Relaxed point defects in WTeS (Pnnm)

Each is one defect in a periodic cell, named by the atoms that it adds and removes. Nearby atoms may have rearranged, and its site needn't be the most stable one. Unless it was free, the lattice is the bulk crystal's, which may come from another functional.

W in place of one S atom (S23Te24W25, charge -4), relaxed in r2SCAN+rVV10:
72
Lattice="0 -11.4421 0 0 -5.721 10.0403 -13.6594 0 0" pbc="T T T"
S -1.949 -9.908 0
Te -8.272 -7.279 0.004
W -10.339 -3.313 0.009
Te -8.329 -1.498 0.012
W -12.003 -7.376 0.097
W -10.311 -12.011 1.646
Te -1.367 -7.05 1.632
W -10.326 -6.437 1.642
Te -12.241 -4.473 1.617
S -8.913 -4.42 1.648
W -3.393 -10.827 1.688
S -8.857 -10.11 1.735
Te -12.254 -10.001 1.661
S -4.807 -7.036 1.665
W -3.357 -5.132 1.657
S -4.81 -1.319 1.665
Te -1.445 -1.307 1.683
S -11.736 -12.98 3.315
Te -8.338 -12.98 3.341
W -3.397 -8 3.348
Te -5.338 -4.189 3.336
Te -5.359 -9.896 3.354
S -1.936 -9.894 3.355
W -10.301 -9.176 3.444
Te -8.3 -7.284 3.417
S -11.691 -7.244 3.426
S -1.947 -4.178 3.357
W -10.286 -3.451 3.357
W -3.386 -2.273 3.367
S -4.859 -12.762 5.014
Te -1.424 -12.758 5.024
W -10.292 -11.995 4.985
W -3.395 -10.871 5
Te -12.28 -10.129 5.033
S -4.839 -7.043 5.019
Te -1.436 -7.044 5.018
W -3.392 -5.139 5.023
Te -12.252 -4.41 4.995
S -8.803 -4.398 4.989
S -8.817 -10.124 5.058
W -10.26 -6.284 5.099
W -10.288 -14.884 6.593
S -11.745 -12.992 6.623
Te -8.316 -12.977 6.641
W -3.398 -13.701 6.669
Te -5.332 -9.906 6.698
S -1.957 -9.905 6.683
W -10.312 -9.151 6.661
W -3.384 -7.981 6.692
Te -8.323 -7.272 6.737
S -11.756 -7.243 6.725
Te -5.358 -4.173 6.676
S -1.952 -4.165 6.686
S -8.846 -15.841 8.293
Te -12.243 -15.734 8.338
S -4.812 -12.762 8.368
Te -1.369 -12.77 8.408
W -10.378 -12.204 8.401
W -3.36 -10.864 8.383
Te -12.234 -10.196 8.394
S -8.975 -10.18 8.388
S -4.833 -7.03 8.362
Te -1.432 -7.027 8.364
W -10.307 -6.304 8.397
W -3.391 -5.122 8.355
Te -5.35 -15.626 10.033
W -10.223 -14.871 10.023
W -3.369 -13.726 10.036
Te -5.327 -9.915 10.035
S -1.913 -9.889 10.037
W -3.381 -8.001 10.015
S -11.823 -7.191 10.039

W in place of one S atom (S23Te24W25, charge +1, atomic moments summing to 0.9 μB), relaxed in r2SCAN+rVV10:
72
Lattice="0 -11.4421 0 0 -5.721 10.0403 -13.6594 0 0" pbc="T T T"
Te -5.329 -9.915 0
S -1.945 -9.912 0.001
W -10.212 -9.073 0.013
W -3.38 -8.007 0
W -12.057 -7.331 0
Te -5.312 -4.191 0.001
S -1.93 -4.174 0.001
W -10.309 -3.418 0.005
W -3.372 -2.273 -0.001
S -11.742 -1.497 0.002
Te -8.351 -1.507 0
W -10.265 -6.397 1.613
Te -12.238 -4.476 1.633
S -8.862 -4.416 1.647
W -10.279 -11.977 1.653
W -3.385 -10.861 1.674
S -8.81 -10.1 1.714
Te -12.23 -9.979 1.677
Te -1.424 -7.067 1.658
S -4.808 -7.043 1.68
W -3.367 -5.139 1.669
S -4.823 -1.324 1.676
Te -1.433 -1.324 1.674
S -11.706 -12.973 3.317
Te -8.344 -12.988 3.312
W -3.366 -8.006 3.349
Te -5.314 -4.192 3.341
S -1.931 -4.18 3.348
W -10.29 -3.474 3.327
W -3.371 -2.276 3.346
Te -5.318 -9.91 3.355
S -1.936 -9.913 3.351
W -10.26 -9.168 3.401
S -11.672 -7.264 3.378
Te -8.309 -7.277 3.376
S -4.814 -12.768 5.026
Te -1.426 -12.776 5.017
W -10.257 -12.011 4.999
W -3.374 -10.865 5.025
Te -12.229 -10.123 5.035
Te -1.427 -7.056 5.024
S -4.816 -7.047 5.019
W -10.258 -6.297 5.045
W -3.374 -5.144 5.014
Te -12.227 -4.406 5.003
S -8.814 -4.412 4.976
S -8.816 -10.126 5.065
W -10.253 -14.882 6.632
S -11.68 -12.988 6.645
W -3.361 -13.729 6.691
Te -8.302 -12.992 6.658
Te -5.314 -9.912 6.701
S -1.932 -9.901 6.696
W -10.298 -9.195 6.72
W -3.371 -7.996 6.694
S -11.71 -7.253 6.723
Te -8.35 -7.273 6.731
Te -5.318 -4.189 6.686
S -1.933 -4.195 6.693
S -8.821 -15.816 8.33
Te -12.218 -15.688 8.359
S -4.806 -12.765 8.363
Te -1.424 -12.786 8.385
W -10.277 -12.123 8.41
W -3.367 -10.859 8.37
Te -12.244 -10.192 8.411
S -8.867 -10.146 8.393
S -4.823 -7.045 8.367
Te -1.433 -7.045 8.368
W -10.281 -6.262 8.39
W -3.384 -5.141 8.364
Te -8.225 -12.956 10.034

W in place of one S atom (S23Te24W25, charge -3, atomic moments summing to 0.9 μB), loosely relaxed in r2SCAN+rVV10:
72
Lattice="0 -11.4421 0 0 -5.721 10.0403 -13.6594 0 0" pbc="T T T"
Te -8.263 -7.284 0.015
W -10.337 -3.352 0.009
S -11.791 -1.475 0.004
Te -8.354 -1.495 0.01
W -11.967 -7.349 0.102
Te -1.394 -7.048 1.638
Te -12.24 -4.473 1.635
S -8.903 -4.419 1.647
W -10.307 -11.997 1.665
W -3.399 -10.831 1.678
S -8.846 -10.104 1.738
Te -12.244 -9.99 1.668
S -4.813 -7.035 1.664
W -10.287 -6.428 1.694
W -3.369 -5.125 1.658
S -4.82 -1.318 1.661
Te -1.455 -1.313 1.671
S -11.734 -12.981 3.325
Te -8.348 -12.978 3.34
Te -5.359 -9.899 3.348
W -3.397 -8.003 3.344
Te -5.342 -4.188 3.334
S -1.948 -4.174 3.35
S -1.944 -9.899 3.35
W -10.289 -9.168 3.445
S -11.698 -7.251 3.429
Te -8.271 -7.291 3.428
W -10.291 -3.458 3.359
W -3.392 -2.273 3.356
S -4.862 -12.761 5.01
Te -1.436 -12.759 5.018
W -10.284 -11.997 4.994
W -3.402 -10.867 5.003
Te -12.268 -10.129 5.035
S -4.843 -7.042 5.013
Te -1.448 -7.045 5.013
W -3.398 -5.136 5.011
Te -12.243 -4.412 5.003
S -8.8 -4.398 4.991
S -8.813 -10.125 5.062
W -10.255 -6.288 5.085
W -10.28 -14.881 6.604
S -11.739 -12.994 6.628
Te -8.298 -12.981 6.645
W -3.401 -13.703 6.667
Te -5.344 -9.908 6.693
S -1.958 -9.904 6.681
W -10.308 -9.155 6.665
W -3.394 -7.989 6.687
Te -8.327 -7.264 6.737
S -11.746 -7.245 6.721
Te -5.36 -4.176 6.673
S -1.958 -4.165 6.68
S -8.833 -15.837 8.295
Te -12.233 -15.734 8.344
S -4.823 -12.762 8.361
Te -1.391 -12.77 8.392
W -10.362 -12.207 8.406
W -3.373 -10.862 8.371
Te -12.235 -10.207 8.392
S -8.959 -10.18 8.386
S -4.836 -7.029 8.36
Te -1.449 -7.029 8.358
W -10.304 -6.289 8.387
W -3.399 -5.116 8.354
Te -5.355 -15.623 10.033
S -1.954 -15.624 10.035
W -10.222 -14.875 10.023
W -3.381 -13.724 10.029
Te -5.335 -9.917 10.029
S -1.924 -9.892 10.032
W -3.388 -8.006 10.015

W in place of one Te atom (S24Te23W25, charge -2), loosely relaxed in r2SCAN+rVV10:
72
Lattice="0 -11.4421 0 0 -5.721 10.0403 -13.6594 0 0" pbc="T T T"
W -9.926 -8.877 0.002
W -3.409 -7.941 -0.001
S -11.671 -1.591 0.001
Te -8.31 -1.609 0.005
S -8.797 -10.257 1.625
W -10.293 -6.291 1.601
S -8.807 -4.433 1.641
W -10.231 -12.201 1.74
W -3.434 -10.801 1.671
Te -12.185 -10.279 1.693
S -4.872 -6.981 1.651
Te -1.474 -6.99 1.677
W -3.428 -5.08 1.663
Te -12.232 -4.376 1.702
S -4.88 -1.262 1.671
Te -1.477 -1.264 1.671
Te -8.242 -7.337 3.105
Te -5.385 -9.86 3.336
S -1.983 -9.842 3.338
W -10.201 -9.255 3.294
W -3.437 -7.943 3.329
S -11.662 -7.349 3.299
Te -5.374 -4.136 3.339
S -1.99 -4.123 3.348
W -3.428 -2.216 3.337
S -11.681 -13.055 3.445
Te -8.249 -13.047 3.431
W -10.215 -3.484 3.371
W -10.186 -6.398 4.945
S -4.871 -12.704 5.017
Te -1.484 -12.711 5.015
W -3.434 -10.797 5.006
Te -12.124 -10.205 4.981
S -8.781 -10.191 5.02
S -4.872 -6.984 5.012
Te -1.488 -6.993 5.013
W -3.436 -5.073 5.023
S -8.771 -4.467 5.025
W -10.191 -12.126 5.106
Te -12.121 -4.487 5.064
S -11.667 -7.339 6.601
Te -8.252 -7.336 6.629
W -10.195 -14.974 6.743
W -3.436 -13.661 6.694
S -11.674 -13.077 6.733
Te -5.378 -9.861 6.689
S -1.992 -9.843 6.686
W -10.21 -9.223 6.7
W -3.434 -7.941 6.691
Te -5.388 -4.13 6.693
S -1.985 -4.119 6.694
Te -8.238 -13.063 6.974
Te -12.264 -10.078 8.342
W -10.225 -6.473 8.319
Te -12.166 -15.958 8.37
S -8.789 -15.978 8.42
S -4.871 -12.707 8.384
Te -1.479 -12.714 8.359
W -10.321 -11.972 8.413
W -3.43 -10.803 8.364
S -8.788 -10.163 8.417
S -4.878 -6.983 8.366
Te -1.484 -6.984 8.36
W -3.439 -5.076 8.356
Te -5.384 -15.558 10.036
S -1.984 -15.575 10.034
S -11.766 -13.022 10.027
W -8.45 -12.907 10.011
Te -5.381 -9.863 10.035
S -1.986 -9.836 10.035
W -10.271 -9.217 10.038
W -3.438 -7.937 10.038

W in place of one Te atom (S24Te23W25, charge -4), loosely relaxed in r2SCAN+rVV10:
72
Lattice="0 -11.4421 0 0 -5.721 10.0403 -13.6594 0 0" pbc="T T T"
W -9.91 -8.868 0
W -10.252 -3.481 0.002
Te -8.284 -1.607 0.009
S -8.803 -10.257 1.63
S -4.881 -6.972 1.637
W -10.28 -6.299 1.636
W -10.234 -12.217 1.717
W -3.432 -10.803 1.676
Te -12.177 -10.282 1.685
Te -1.469 -6.976 1.666
W -3.428 -5.075 1.656
Te -12.233 -4.38 1.688
S -8.798 -4.445 1.654
S -4.883 -1.26 1.66
Te -1.464 -1.251 1.675
Te -8.248 -7.341 3.143
Te -5.386 -9.864 3.332
S -1.977 -9.842 3.332
W -10.203 -9.254 3.314
W -3.435 -7.953 3.299
S -11.67 -7.357 3.315
Te -5.381 -4.129 3.334
S -1.994 -4.122 3.348
W -3.429 -2.214 3.326
S -11.684 -13.058 3.43
Te -8.247 -13.053 3.428
W -10.22 -3.487 3.366
S -4.856 -12.698 5.023
Te -1.482 -12.704 5.011
W -3.422 -10.781 5.006
Te -12.133 -10.214 4.987
S -8.779 -10.197 5.025
S -4.844 -6.985 5.015
Te -1.502 -6.996 5.013
W -10.193 -6.414 4.961
W -3.433 -5.053 5.037
S -8.782 -4.477 5.025
W -10.195 -12.128 5.096
Te -12.122 -4.489 5.066
S -11.678 -7.35 6.616
Te -8.246 -7.344 6.638
W -10.2 -14.968 6.739
W -3.431 -13.661 6.714
S -11.684 -13.083 6.719
Te -5.378 -9.855 6.696
S -1.982 -9.834 6.688
W -10.212 -9.225 6.698
W -3.426 -7.929 6.733
Te -5.409 -4.121 6.692
S -1.978 -4.116 6.7
Te -8.244 -13.071 6.93
Te -12.257 -10.091 8.348
W -10.221 -6.495 8.326
W -3.446 -5.078 8.347
Te -12.17 -15.974 8.372
S -8.792 -15.978 8.418
S -4.884 -12.707 8.391
Te -1.464 -12.708 8.361
W -10.307 -11.999 8.385
W -3.427 -10.813 8.359
S -8.784 -10.173 8.412
S -4.903 -6.979 8.372
Te -1.465 -6.966 8.375
Te -5.411 -15.55 10.028
S -1.992 -15.573 10.03
W -3.407 -13.645 10.037
S -11.748 -13.028 10.03
W -8.474 -12.871 10.006
Te -5.401 -9.862 10.026
S -1.988 -9.829 10.029
W -3.434 -7.919 10.027
S -11.685 -7.329 10.034

W in place of one Te atom (S24Te23W25, charge -1, atomic moments summing to 2.5 μB), loosely relaxed in r2SCAN+rVV10:
72
Lattice="0 -11.4421 0 0 -5.721 10.0403 -13.6594 0 0" pbc="T T T"
W -10.213 -9.131 0.012
W -10.237 -3.463 0.003
S -11.667 -1.563 0.002
Te -8.272 -1.573 0.004
W -10.256 -6.363 1.594
S -8.792 -4.471 1.626
W -10.206 -12.087 1.686
W -3.44 -10.804 1.67
Te -12.165 -10.188 1.697
S -8.772 -10.157 1.655
S -4.88 -6.991 1.652
Te -1.482 -6.995 1.675
W -3.436 -5.09 1.666
Te -12.199 -4.397 1.672
S -4.879 -1.269 1.669
Te -1.49 -1.276 1.671
Te -8.244 -7.319 3.182
Te -5.383 -9.862 3.341
S -1.993 -9.851 3.342
W -3.437 -7.947 3.331
S -11.658 -7.331 3.331
Te -5.38 -4.144 3.342
S -1.994 -4.131 3.346
W -10.206 -3.499 3.343
W -3.435 -2.227 3.341
S -11.629 -13.027 3.382
Te -8.26 -13.029 3.38
W -10.199 -9.233 3.355
S -4.878 -12.713 5.019
Te -1.492 -12.723 5.015
W -3.44 -10.806 5.013
Te -12.131 -10.194 5.032
S -8.751 -10.176 5.041
S -4.877 -6.993 5.015
Te -1.494 -7.004 5.014
W -10.19 -6.375 4.975
W -3.438 -5.086 5.018
Te -12.133 -4.467 5.006
S -8.756 -4.467 4.997
W -10.18 -12.09 5.076
W -10.202 -14.968 6.684
W -3.437 -13.667 6.694
S -11.65 -13.055 6.709
Te -5.381 -9.866 6.692
S -1.993 -9.852 6.688
W -10.204 -9.221 6.703
W -3.436 -7.949 6.691
S -11.635 -7.312 6.662
Te -8.262 -7.304 6.668
Te -5.383 -4.14 6.689
S -1.993 -4.129 6.692
Te -8.254 -13.059 6.875
Te -12.159 -15.903 8.361
S -8.782 -15.881 8.397
S -4.878 -12.714 8.382
Te -1.484 -12.719 8.358
W -10.263 -12.065 8.445
W -3.435 -10.811 8.362
S -8.788 -10.184 8.419
Te -12.207 -10.105 8.364
S -4.879 -6.991 8.367
Te -1.492 -6.996 8.362
W -10.208 -6.371 8.364
W -3.441 -5.083 8.36
Te -5.385 -15.558 10.036
S -1.987 -15.578 10.037
W -3.415 -13.666 10.038
S -11.794 -13.03 10.037
W -8.465 -13.025 10.024
Te -5.383 -9.873 10.036
S -1.992 -9.85 10.037
W -3.435 -7.947 10.036

W in place of one Te atom (S24Te23W25, charge -3, atomic moments summing to 0.8 μB), loosely relaxed in r2SCAN+rVV10:
72
Lattice="0 -11.4421 0 0 -5.721 10.0403 -13.6594 0 0" pbc="T T T"
W -9.918 -8.869 0
W -3.409 -7.936 0
W -10.261 -3.493 -0.001
Te -8.301 -1.608 0.007
S -8.801 -10.254 1.625
S -4.875 -6.979 1.648
W -10.285 -6.294 1.625
S -8.802 -4.439 1.648
W -10.233 -12.206 1.732
W -3.433 -10.8 1.672
Te -12.183 -10.279 1.687
Te -1.47 -6.986 1.672
W -3.427 -5.079 1.659
Te -12.234 -4.378 1.696
S -4.881 -1.261 1.667
Te -1.471 -1.258 1.674
Te -8.246 -7.338 3.124
Te -5.386 -9.863 3.334
S -1.98 -9.844 3.337
W -10.203 -9.252 3.302
W -3.435 -7.949 3.32
S -11.666 -7.351 3.31
Te -5.374 -4.135 3.339
S -1.992 -4.123 3.348
W -3.428 -2.216 3.335
S -11.684 -13.056 3.437
Te -8.248 -13.049 3.427
W -10.217 -3.485 3.368
S -4.867 -12.703 5.02
Te -1.482 -12.71 5.013
W -3.43 -10.794 5.008
Te -12.128 -10.208 4.982
S -8.781 -10.192 5.02
S -4.863 -6.985 5.012
Te -1.492 -6.996 5.013
W -10.189 -6.404 4.953
W -3.434 -5.068 5.028
S -8.776 -4.471 5.024
W -10.192 -12.126 5.096
Te -12.122 -4.486 5.066
S -11.673 -7.342 6.608
Te -8.251 -7.338 6.633
W -10.197 -14.971 6.741
W -3.434 -13.661 6.701
S -11.676 -13.078 6.723
Te -5.376 -9.861 6.691
S -1.988 -9.841 6.688
W -10.211 -9.223 6.697
W -3.431 -7.938 6.703
Te -5.396 -4.126 6.694
S -1.984 -4.119 6.697
Te -8.243 -13.067 6.951
Te -12.261 -10.083 8.344
W -10.224 -6.481 8.322
Te -12.168 -15.963 8.373
S -8.79 -15.976 8.42
S -4.877 -12.71 8.388
Te -1.471 -12.713 8.362
W -10.312 -11.981 8.393
W -3.428 -10.81 8.363
S -8.785 -10.165 8.411
S -4.883 -6.981 8.369
Te -1.48 -6.977 8.365
W -3.443 -5.073 8.356
S -1.987 -15.574 10.033
Te -5.406 -15.55 10.033
S -11.752 -13.017 10.028
W -8.461 -12.887 10.007
Te -5.389 -9.866 10.032
S -1.986 -9.835 10.033
W -3.436 -7.933 10.037
S -11.674 -7.321 10.039

One W vacancy (S48Te48W47, charge -4), relaxed in r2SCAN+rVV10:
143
Lattice="0 -11.4421 -10.0403 0 11.4421 -10.0403 13.6594 0 -10.0403" pbc="T T T"
S 11.693 1.574 -26.774
S 8.804 -1.283 -25.105
Te 12.189 -1.29 -25.106
W 10.239 0.626 -25.104
Te 12.191 4.425 -25.102
S 11.69 -4.142 -23.429
W 10.245 -2.239 -23.428
Te 8.288 1.566 -23.428
S 11.681 1.575 -23.425
W 10.245 3.479 -23.43
Te 12.205 -7.017 -21.752
W 10.249 -5.103 -21.755
S 8.797 -1.285 -21.755
Te 12.183 -1.288 -21.756
W 3.407 -0.644 -21.825
W 10.233 0.623 -21.751
S 4.694 1.312 -21.766
S 8.8 4.435 -21.758
Te 12.183 4.43 -21.754
W 10.234 6.343 -21.749
W 10.257 -7.96 -20.081
Te 8.304 -4.156 -20.082
S 11.692 -4.143 -20.082
W 10.246 -2.239 -20.082
S 2.002 -1.535 -20.079
Te 5.329 -1.5 -20.079
Te 8.279 1.572 -20.081
S 11.682 1.578 -20.081
W 10.238 3.48 -20.081
Te 5.516 4.329 -20.078
S 11.686 7.302 -20.081
S 8.808 -7.006 -18.41
Te 12.204 -7.017 -18.41
W 10.249 -5.102 -18.408
S 4.852 -4.419 -18.397
S 8.798 -1.285 -18.408
Te 12.184 -1.29 -18.408
W 10.233 0.622 -18.411
S 4.694 1.311 -18.39
S 8.8 4.435 -18.404
Te 12.183 4.431 -18.409
W 10.234 6.343 -18.413
Te 12.207 10.158 -18.408
W 3.406 -0.644 -18.333
Te 1.399 1.232 -18.342
S 2.012 4.129 -16.788
Te 5.335 4.115 -16.779
Te 8.301 -9.872 -16.74
W 10.251 -7.964 -16.738
Te 5.351 -7.276 -16.719
Te 8.305 -4.156 -16.736
S 11.691 -4.143 -16.733
W 3.416 -3.489 -16.696
W 10.247 -2.239 -16.734
S 1.952 -1.599 -16.688
Te 5.355 -1.578 -16.697
Te 8.289 1.565 -16.734
S 11.682 1.575 -16.737
W 3.409 2.184 -16.669
W 10.245 3.479 -16.732
Te 8.301 7.29 -16.735
S 11.686 7.298 -16.74
W 10.249 9.205 -16.742
S 8.804 -7.006 -15.065
W 10.245 -5.1 -15.061
S 8.805 -1.283 -15.058
Te 12.189 -1.29 -15.055
W 10.24 0.625 -15.058
Te 1.441 1.286 -15.059
S 8.804 4.436 -15.057
Te 12.192 4.425 -15.061
W 3.419 5.093 -15.08
W 10.245 6.342 -15.061
S 4.86 6.997 -15.088
W 3.421 -6.348 -15.037
Te 1.475 -4.441 -15.036
S 4.861 -4.444 -15.029
W 3.403 -0.618 -15.031
S 4.859 1.278 -15.008
W 3.412 -9.257 -13.449
Te 8.301 -4.153 -13.387
S 11.685 -4.144 -13.382
W 3.409 -3.456 -13.373
W 10.249 -2.237 -13.38
S 1.953 -1.568 -13.368
Te 5.347 -1.548 -13.367
Te 8.301 1.57 -13.383
S 11.694 1.574 -13.388
W 3.406 2.243 -13.359
W 10.252 3.477 -13.384
S 1.969 4.153 -13.396
Te 5.349 4.165 -13.399
Te 8.304 7.286 -13.387
W 3.415 7.953 -13.422
Te 5.355 9.863 -13.42
S 2.014 -7.313 -13.329
Te 5.337 -7.327 -13.338
Te 1.402 -10.209 -11.777
W 3.454 -6.26 -11.687
Te 1.476 -4.404 -11.698
S 4.89 -4.374 -11.719
S 8.8 -1.281 -11.711
Te 12.207 -1.284 -11.715
W 3.405 -0.6 -11.702
W 10.248 0.619 -11.721
Te 1.461 1.309 -11.708
S 4.857 1.298 -11.7
S 8.808 4.435 -11.712
W 3.415 5.111 -11.718
Te 1.483 7.035 -11.715
S 4.851 7.023 -11.721
S 2.23 -7.377 -10.041
Te 8.284 -4.15 -10.041
W 3.428 -3.45 -10.038
W 10.246 -2.237 -10.041
S 1.963 -1.564 -10.038
Te 5.354 -1.534 -10.038
Te 8.308 1.569 -10.041
S 11.691 1.571 -10.041
W 3.403 2.253 -10.038
S 1.97 4.164 -10.038
Te 5.345 4.172 -10.04
W 3.417 7.984 -10.038
W 3.453 -6.262 -8.392
Te 1.475 -4.406 -8.379
S 4.888 -4.377 -8.357
S 8.8 -1.281 -8.37
W 3.405 -0.6 -8.374
W 10.249 0.619 -8.36
Te 1.462 1.309 -8.365
S 4.858 1.298 -8.378
W 3.416 5.112 -8.36
Te 1.483 7.035 -8.361
W 3.408 -3.457 -6.703
S 1.953 -1.567 -6.708
Te 5.347 -1.55 -6.709
W 3.408 2.243 -6.718
S 1.972 4.154 -6.681
S 4.862 1.278 -5.07
Te 1.474 -4.442 -5.04
W 3.404 -0.617 -5.045
Te 1.442 1.288 -5.017
S 1.952 -1.598 -3.389

One Te vacancy (S48Te47W48, charge -2), loosely relaxed in r2SCAN+rVV10:
143
Lattice="0 -11.4421 -10.0403 0 11.4421 -10.0403 13.6594 0 -10.0403" pbc="T T T"
S 11.684 1.579 -26.771
S 8.799 -1.286 -25.102
Te 12.186 -1.294 -25.1
W 10.239 0.622 -25.096
Te 12.182 4.428 -25.098
S 11.685 -4.146 -23.43
W 10.245 -2.24 -23.429
Te 8.293 1.57 -23.424
S 11.687 1.579 -23.427
W 10.24 3.482 -23.424
Te 12.182 -7.013 -21.759
W 10.238 -5.1 -21.756
S 8.802 -1.282 -21.755
Te 12.185 -1.29 -21.756
W 10.24 0.625 -21.756
Te 12.188 4.428 -21.757
W 10.244 6.341 -21.755
W 3.439 -0.599 -21.748
S 4.797 1.414 -21.667
S 8.798 4.439 -21.748
W 10.243 -7.959 -20.081
Te 8.3 -4.151 -20.081
S 11.682 -4.146 -20.081
W 10.246 -2.239 -20.081
S 2.009 -1.563 -20.082
Te 5.379 -1.525 -20.08
Te 8.3 1.579 -20.08
S 11.689 1.574 -20.081
W 10.252 3.482 -20.081
S 11.69 7.298 -20.082
W 3.337 2.443 -20.005
S 8.796 -7.006 -18.406
Te 12.18 -7.013 -18.403
W 10.238 -5.1 -18.405
S 4.898 -4.433 -18.403
S 8.805 -1.282 -18.406
Te 12.188 -1.293 -18.408
W 3.439 -0.591 -18.41
W 10.242 0.624 -18.405
Te 1.466 1.297 -18.414
S 4.841 1.391 -18.443
S 8.799 4.438 -18.415
Te 12.188 4.429 -18.406
W 10.244 6.342 -18.408
Te 12.187 10.145 -18.408
Te 5.358 4.119 -16.891
Te 8.299 -9.878 -16.733
W 10.241 -7.959 -16.729
Te 5.375 -7.293 -16.686
Te 8.301 -4.151 -16.732
S 11.688 -4.147 -16.733
W 3.449 -3.477 -16.735
W 10.249 -2.24 -16.732
S 2 -1.575 -16.74
Te 5.377 -1.537 -16.734
Te 8.299 1.568 -16.737
S 11.692 1.579 -16.736
W 3.384 2.263 -16.729
W 10.242 3.481 -16.738
S 1.912 4.151 -16.713
Te 8.299 7.285 -16.739
S 11.689 7.298 -16.733
W 10.245 9.2 -16.735
S 8.794 -7.004 -15.056
W 10.239 -5.1 -15.059
Te 1.504 -4.428 -15.069
S 8.804 -1.284 -15.06
Te 12.19 -1.294 -15.06
W 3.433 -0.628 -15.053
W 10.244 0.623 -15.065
S 4.864 1.288 -15.078
S 8.795 4.436 -15.066
Te 12.184 4.429 -15.066
W 3.445 5.084 -15.1
W 10.238 6.342 -15.064
S 4.884 6.996 -15.084
W 3.44 -6.356 -15.019
S 4.875 -4.444 -15.038
Te 1.483 1.278 -15.048
W 3.392 -9.157 -13.402
S 1.902 -7.301 -13.423
Te 8.3 -4.155 -13.385
S 11.69 -4.145 -13.389
W 3.413 -3.5 -13.377
W 10.248 -2.241 -13.385
S 1.98 -1.589 -13.385
Te 5.364 -1.593 -13.372
Te 8.302 1.565 -13.391
S 11.687 1.58 -13.39
W 3.436 2.233 -13.39
W 10.243 3.483 -13.392
S 2.007 4.148 -13.398
Te 5.378 4.148 -13.431
Te 8.298 7.29 -13.39
W 3.456 7.969 -13.389
Te 5.386 9.911 -13.383
Te 5.353 -7.299 -13.216
Te 1.49 -10.128 -11.691
W 3.27 -6.453 -11.707
S 4.785 -4.575 -11.67
Te 1.431 -4.436 -11.733
S 8.801 -1.284 -11.715
Te 12.189 -1.292 -11.715
W 3.424 -0.636 -11.71
W 10.245 0.621 -11.716
Te 1.501 1.296 -11.708
S 4.878 1.267 -11.715
S 8.797 4.436 -11.717
W 3.459 5.099 -11.725
Te 1.525 7.021 -11.716
S 4.899 7.01 -11.717
S 1.772 -7.248 -10.048
Te 8.301 -4.159 -10.042
W 3.38 -3.529 -10.047
W 10.245 -2.241 -10.042
S 1.976 -1.592 -10.037
Te 5.344 -1.628 -10.041
Te 8.305 1.563 -10.041
S 11.686 1.579 -10.04
W 3.444 2.232 -10.039
S 2.015 4.148 -10.04
Te 5.383 4.148 -10.039
W 3.456 7.972 -10.039
W 3.306 -6.496 -8.397
S 4.79 -4.582 -8.422
Te 1.452 -4.455 -8.351
S 8.8 -1.285 -8.368
W 3.43 -0.636 -8.368
W 10.244 0.619 -8.365
Te 1.503 1.293 -8.365
S 4.881 1.268 -8.363
W 3.457 5.1 -8.356
Te 1.519 7.019 -8.37
W 3.425 -3.501 -6.705
S 1.987 -1.592 -6.696
Te 5.372 -1.591 -6.709
W 3.437 2.231 -6.687
S 2.006 4.147 -6.683
Te 1.516 -4.425 -5.016
W 3.441 -0.629 -5.027
Te 1.488 1.277 -5.02
S 4.868 1.292 -5
S 2.003 -1.572 -3.341
